Relaxed surfaces of As2S3 (P-1)

Miller indices refer to the conventional cell with roughly a = 5.8 Å, b = 8.7 Å, c = 10.3 Å, alpha = 78.2°, beta = 75.8°, gamma = 89.9°. A slab's termination, or an adsorbate's site, needn't be the most stable one. Unless it was free, the lattice is the bulk crystal's, which may come from another functional.

A (001) slab (16 As and 24 S atoms), relaxed in r2SCAN+D4:
40
Lattice="5.7688 0 0 0.0177 8.8442 0 0 0 31.1074" pbc="T T F"
S 0.874 0.951 6.943
S 4.668 5.342 6.947
As 4.036 3.217 7.392
As 1.501 7.658 7.359
S 3.517 8.294 8.144
S 2.038 3.874 8.204
As 1.205 1.908 8.982
As 4.339 6.34 8.964
S 4.925 2.779 9.437
S 0.622 7.21 9.409
S 1.899 3.767 11.902
S 3.36 8.186 11.875
As 1.296 0.211 12.316
As 3.948 4.628 12.349
S 0.472 7.087 13.086
S 4.774 2.667 13.152
As 4.256 7.753 13.923
As 1.013 3.312 13.952
S 1.618 1.171 14.359
S 3.632 5.626 14.376
S 3.376 3.102 16.749
S 1.381 7.491 16.731
As 3.982 0.961 17.156
As 0.756 5.364 17.184
S 0.22 1.606 17.955
S 4.54 6.03 18.022
As 3.699 4.062 18.792
As 1.064 8.489 18.758
S 3.095 0.506 19.206
S 1.653 4.931 19.233
S 0.07 1.494 21.67
S 4.39 5.907 21.699
As 3.79 2.365 22.125
As 0.673 6.777 22.143
S 2.956 0.399 22.903
S 1.495 4.823 22.963
As 0.959 1.056 23.716
As 3.511 5.46 23.748
S 4.12 3.322 24.164
S 0.344 7.776 24.161

A (001) slab (16 As and 24 S atoms), relaxed in r2SCAN+D4:
40
Lattice="5.7688 0 0 0.0177 8.8442 0 0 0 31.0268" pbc="T T F"
S 3.358 8.177 6.937
S 1.912 3.762 6.961
As 1.312 0.22 7.386
As 3.942 4.643 7.417
S 0.484 7.096 8.145
S 4.776 2.678 8.196
As 1.011 3.325 9.002
As 4.268 7.761 8.98
S 1.62 1.186 9.422
S 3.641 5.635 9.444
S 3.378 3.102 11.812
S 1.38 7.493 11.794
As 3.983 0.961 12.218
As 0.756 5.365 12.246
S 0.22 1.606 13.021
S 4.54 6.031 13.085
As 1.064 8.488 13.823
As 3.699 4.063 13.855
S 3.096 0.504 14.268
S 1.653 4.931 14.295
S 0.07 1.479 16.732
S 4.396 5.905 16.759
As 3.792 2.347 17.172
As 0.677 6.766 17.204
S 2.951 0.378 17.942
S 1.503 4.803 18.006
As 0.967 1.045 18.781
As 3.509 5.448 18.808
S 4.114 3.307 19.215
S 0.361 7.761 19.232
S 3.851 0.775 21.583
S 0.103 5.224 21.604
As 0.712 3.084 22.025
As 3.242 7.493 22.047
S 2.716 3.731 22.831
S 1.256 8.158 22.882
As 3.549 1.766 23.61
As 0.411 6.189 23.641
S 5.58 2.648 24.066
S 4.152 7.076 24.089
